Relaxed point defects in Sn5ZrCdO13 (C2/m)

Each is one defect in a periodic cell, named by the atoms that it adds and removes. Nearby atoms may have rearranged, and its site needn't be the most stable one. Unless it was free, the lattice is the bulk crystal's, which may come from another functional.

Sn in place of one Cd atom (Cd7O104Sn41Zr8, charge +2), loosely relaxed in r2SCAN:
160
Lattice="-0.5728 -6.4391 6.7519 0.5728 -6.4391 -6.7519 23.0622 -1.6098 -0.3953" pbc="T T T"
O 13.043 -7.992 -6.091
Sn 15.14 -8.034 -6.135
O 17.169 -8.039 -6.018
O 19.769 -8.042 -5.759
Sn 11.925 -6.437 -5.795
Sn 21.827 -8.047 -5.601
O 0.824 -6.44 -5.036
Sn 2.111 -8.047 -4.923
Sn 2.111 -4.833 -4.924
O 3.431 -6.441 -4.81
O 15.035 -6.429 -4.84
Sn 5.474 -6.445 -4.637
O 7.602 -6.444 -4.452
O 10.444 -6.445 -4.461
O 21.715 -9.656 -4.293
Zr 8.852 -8.088 -4.349
O 21.718 -6.438 -4.292
Zr 8.856 -4.804 -4.348
O 10.237 -9.715 -4.125
O 18.25 -9.652 -3.822
O 18.246 -6.43 -3.82
O 5.408 -8.052 -3.324
O 5.406 -4.839 -3.324
O 1.96 -8.047 -2.855
O 13.414 -8.036 -2.942
O 1.96 -4.829 -2.855
O 13.411 -4.826 -2.94
Zr 14.772 -9.65 -2.781
Zr 14.8 -6.429 -2.775
O 16.072 -11.273 -2.639
O 16.097 -8.059 -2.644
O 16.096 -4.799 -2.644
Sn 18.161 -11.261 -2.505
Sn 18.17 -8.042 -2.504
Sn 18.169 -4.817 -2.504
O 8.678 -11.297 -2.283
O 20.219 -11.263 -2.345
O 8.684 -8.046 -2.303
O 20.222 -8.044 -2.343
O 8.686 -4.852 -2.303
O 20.221 -4.827 -2.344
Cd 11.364 -11.201 -2.167
Sn 21.521 -9.655 -2.228
Sn 21.526 -6.436 -2.227
O 22.825 -11.266 -2.116
O 22.832 -8.046 -2.116
O 22.828 -4.824 -2.115
Cd 11.731 -8.053 -1.636
Cd 11.729 -4.825 -1.632
Sn 1.807 -9.654 -1.549
Sn 1.819 -6.437 -1.548
Sn 1.81 -3.218 -1.549
O 3.885 -9.652 -1.371
O 3.895 -6.443 -1.365
O 3.888 -3.231 -1.371
Sn 5.143 -11.264 -1.266
Sn 5.174 -8.051 -1.26
Sn 5.174 -4.836 -1.26
Sn 5.146 -1.619 -1.265
O 18.057 -12.87 -1.195
O 6.499 -9.668 -1.152
O 18.057 -9.655 -1.196
O 18.049 -6.431 -1.197
O 6.501 -3.222 -1.152
O 18.058 -3.207 -1.196
O 6.502 -6.444 -1.143
Sn 8.53 -9.661 -0.985
Sn 8.535 -6.45 -0.985
Sn 8.532 -3.239 -0.983
O 10.544 -12.885 -0.876
O 10.539 -9.706 -0.839
O 10.53 -6.442 -0.817
O 10.541 -3.172 -0.837
O 14.495 -12.868 -0.699
O 14.53 -9.681 -0.703
O 14.61 -6.429 -0.71
O 14.529 -3.177 -0.704
O 21.355 -12.877 -0.159
O 1.74 -11.265 -0.237
O 21.355 -9.657 -0.159
O 1.734 -8.047 -0.236
O 21.358 -6.437 -0.16
O 1.734 -4.828 -0.236
O 21.354 -3.217 -0.16
O 1.74 -1.609 -0.237
O 8.483 -11.283 0.338
O 8.465 -8.059 0.343
O 8.468 -4.84 0.344
O 8.478 -1.615 0.338
O 12.56 -8.031 0.479
O 12.561 -4.838 0.481
Sn 14.564 -11.263 0.619
Sn 14.567 -8.038 0.613
Sn 14.569 -4.816 0.611
O 12.464 -11.32 0.652
O 16.594 -11.264 0.734
O 16.593 -8.051 0.739
O 16.594 -4.812 0.738
O 5.052 -11.277 0.807
O 5.055 -8.058 0.812
O 5.052 -4.83 0.811
O 5.055 -1.612 0.808
Sn 17.913 -12.872 0.872
Sn 17.912 -9.655 0.87
Sn 17.902 -6.432 0.868
Sn 17.914 -3.211 0.87
O 19.194 -11.264 0.992
O 19.188 -8.041 0.983
O 19.191 -4.825 0.984
Sn 21.251 -11.268 1.151
Sn 21.243 -8.046 1.151
Sn 21.247 -4.827 1.151
Cd 11.388 -9.578 1.334
Cd 11.412 -6.436 1.347
Cd 11.391 -3.294 1.34
O 0.247 -9.663 1.717
O 0.24 -6.439 1.72
O 0.245 -3.215 1.718
Sn 1.523 -8.051 1.827
Sn 1.522 -4.828 1.827
O 2.847 -9.658 1.94
O 14.422 -9.661 1.908
O 2.839 -6.44 1.939
O 14.458 -6.427 1.919
O 2.847 -3.222 1.939
O 14.428 -3.196 1.908
Sn 4.875 -9.67 2.112
Sn 4.862 -6.445 2.112
Sn 4.876 -3.222 2.113
O 6.976 -9.691 2.28
O 6.945 -6.443 2.289
O 6.977 -3.206 2.281
Zr 8.211 -8.048 2.381
Zr 8.222 -4.843 2.384
O 21.141 -9.657 2.458
O 21.141 -6.436 2.458
O 9.664 -9.609 2.627
O 9.679 -6.45 2.665
O 17.677 -9.646 2.93
O 17.675 -6.43 2.928
O 4.828 -8.06 3.427
O 4.824 -4.831 3.427
O 12.771 -8.039 3.769
O 12.773 -4.821 3.767
O 1.384 -8.049 3.896
O 1.383 -4.825 3.896
Zr 14.195 -9.648 3.971
Zr 14.166 -6.431 3.963
O 15.498 -8.028 4.111
Sn 17.588 -8.038 4.246
O 19.645 -8.044 4.405
Sn 20.944 -9.655 4.523
O 8.103 -8.04 4.467
Sn 20.942 -6.435 4.523
Cd 10.772 -8.124 4.557
O 22.25 -8.045 4.636
Sn 1.231 -6.437 5.202
O 3.304 -6.442 5.371
O 5.886 -6.443 5.602
Sn 7.885 -6.45 5.777
